Relaxed surfaces of MnPtO4 (P2/m)

Miller indices refer to the conventional cell with roughly a = 4.4 Å, b = 3.0 Å, c = 4.5 Å, beta = 90.4°. A slab's termination, or an adsorbate's site, needn't be the most stable one. Unless it was free, the lattice is the bulk crystal's, which may come from another functional.

A (10-1) slab (8 Mn, 32 O and 8 Pt atoms), relaxed in r2SCAN:
48
Lattice="6.035 0 0 -3.0175 6.2908 0 0 0 26.3153" pbc="T T F"
O 0 3.253 7.077
O 3.017 3.253 7.077
O 1.509 1.235 8.185
O 4.526 1.235 8.185
Pt -1.509 3.216 8.32
Pt 1.509 3.216 8.32
O -1.509 5.196 8.281
O 1.509 5.196 8.281
Mn 0 0.074 8.407
Mn 3.017 0.074 8.407
O 0 3.177 9.623
O 3.017 3.177 9.623
O 0 0.174 10.349
O 3.017 0.174 10.349
Mn 0 3.269 11.521
Mn 3.017 3.269 11.521
O -1.509 4.436 11.476
O 1.509 4.436 11.476
Pt 1.509 0.123 11.626
Pt 4.526 0.123 11.626
O 1.509 2.104 11.628
O 4.526 2.104 11.628
O 0 0.061 12.913
O 3.017 0.061 12.913
O 0 3.4 13.402
O 3.017 3.4 13.402
O 1.509 1.357 14.687
O 4.526 1.357 14.687
Pt -1.509 3.337 14.69
Pt 1.509 3.337 14.69
Mn 0 0.192 14.794
Mn 3.017 0.192 14.794
O -1.509 5.316 14.839
O 1.509 5.316 14.839
O 0 3.287 15.966
O 3.017 3.287 15.967
O 0 0.283 16.692
O 3.017 0.283 16.692
Mn 0 3.387 17.908
Mn 3.017 3.387 17.908
Pt 1.509 0.245 17.995
Pt 4.526 0.245 17.995
O -1.509 4.555 18.034
O 1.509 4.555 18.034
O 1.509 2.225 18.131
O 4.526 2.225 18.131
O 0 0.208 19.238
O 3.017 0.208 19.238

A (20-1) slab (12 Mn, 48 O and 12 Pt atoms, net moment 0.6 μB), relaxed in r2SCAN with the first 32 atoms held:
72
Lattice="6.035 0 0 -3.0175 10.05 0 0 0 26.8959" pbc="T T F"
O 1.509 3.244 11.092
O 4.526 3.244 11.092
O 0 8.957 11.318
O 3.017 8.957 11.318
Mn 0 2.183 11.585
Mn 3.017 2.183 11.585
O 0 5.458 11.852
O 3.017 5.458 11.852
O 1.509 1.121 12.077
O 4.526 1.121 12.077
Pt -1.509 9.247 12.573
Pt 1.509 9.247 12.573
O -1.509 7.322 13.068
O 1.509 7.322 13.068
O 0 2.985 13.294
O 3.017 2.985 13.294
Mn 0 6.26 13.561
Mn 3.017 6.26 13.561
O 0 9.536 13.828
O 3.017 9.536 13.828
O -1.509 5.199 14.053
O 1.509 5.199 14.053
Pt 1.509 3.274 14.549
Pt 4.526 3.274 14.549
O 1.509 1.349 15.044
O 4.526 1.349 15.044
O 0 7.063 15.27
O 3.017 7.063 15.27
Mn 0 0.288 15.537
Mn 3.017 0.288 15.537
O 0 3.563 15.804
O 3.017 3.563 15.804
O 1.509 4.993 7.073
O 4.526 4.993 7.073
O 0 0.794 7.374
O 3.017 0.794 7.374
Mn 0 4.133 7.687
Mn 3.017 4.133 7.687
O 1.509 2.972 8.078
O 4.526 2.972 8.078
Pt 1.509 1.079 8.586
Pt 4.526 1.079 8.586
O -1.508 9.158 8.948
O 1.508 9.158 8.948
O 0 4.961 9.312
O 3.017 4.961 9.312
Mn 0 8.158 9.574
Mn 3.017 8.157 9.572
O 0 1.388 9.85
O 3.017 1.388 9.85
O -1.508 7.038 9.931
O 1.508 7.038 9.931
Pt -1.509 5.175 10.589
Pt 1.509 5.175 10.589
O -1.51 9.281 15.991
O 1.51 9.281 15.991
Pt -1.508 7.385 16.546
Pt 1.508 7.385 16.546
O 0 1.041 17.267
O 3.017 1.014 17.283
O -1.496 5.531 17.253
O 1.496 5.531 17.253
Mn 0 4.394 17.549
Mn 3.017 4.417 17.567
O 0 7.764 17.742
O 3.017 7.755 17.745
O 1.506 3.367 18.193
O 4.529 3.367 18.193
Pt 1.51 1.37 18.511
Pt 4.525 1.37 18.511
O 0 1.373 19.728
O 3.017 1.378 19.734

A (10-2) slab (12 Mn, 48 O and 12 Pt atoms, net moment 0.2 μB), relaxed in r2SCAN with the first 32 atoms held:
72
Lattice="6.035 0 0 0 9.8507 0 0 0 26.7899" pbc="T T F"
O 0 9.463 11.172
O 3.017 9.463 11.172
Mn 0 5.959 11.34
Mn 3.017 5.959 11.34
O 0 2.455 11.509
O 3.017 2.455 11.509
O 1.509 7.103 11.586
O 4.526 7.103 11.586
Pt 1.509 8.939 12.348
Pt 4.526 8.939 12.348
O 1.509 0.923 13.111
O 4.526 0.923 13.111
O 0 5.571 13.188
O 3.017 5.571 13.188
Mn 0 2.067 13.356
Mn 3.017 2.067 13.356
O 0 8.414 13.525
O 3.017 8.414 13.525
O 1.509 3.211 13.602
O 4.526 3.211 13.602
Pt 1.509 5.047 14.364
Pt 4.526 5.047 14.364
O 1.509 6.882 15.127
O 4.526 6.882 15.127
O 0 1.68 15.204
O 3.017 1.68 15.204
Mn 0 8.026 15.372
Mn 3.017 8.026 15.372
O 0 4.523 15.541
O 3.017 4.523 15.541
O 1.509 9.171 15.618
O 4.526 9.171 15.618
O 0 6.913 7.077
O 3.017 6.912 7.079
Pt 1.507 6.848 8.298
Pt 4.528 6.848 8.298
O 1.501 8.809 8.765
O 4.534 8.809 8.765
O 0 3.502 9.165
O 3.017 3.514 9.167
Mn 3.017 0.046 9.263
Mn 0 0.065 9.274
O 1.52 1.227 9.4
O 4.515 1.227 9.4
O 0 6.407 9.505
O 3.017 6.458 9.519
Pt 1.51 2.999 10.311
Pt 4.525 2.999 10.311
O 1.509 4.817 11.109
O 4.526 4.817 11.109
Pt 1.509 1.156 16.382
Pt 4.526 1.156 16.382
O 0 7.535 17.228
O 3.017 7.534 17.228
O 1.509 2.921 17.276
O 4.526 2.921 17.276
Mn 0 4.111 17.421
Mn 3.017 4.112 17.42
O 0 0.557 17.527
O 3.017 0.557 17.527
O 1.509 5.18 17.874
O 4.526 5.18 17.874
Pt 1.509 7.092 18.456
Pt 4.526 7.092 18.456
O 1.509 8.905 19.242
O 4.526 8.905 19.242
Mn 0 0.301 19.324
Mn 3.017 0.3 19.324
O 0 6.66 19.623
O 3.017 6.66 19.623
O 1.508 1.261 19.751
O 4.527 1.261 19.751
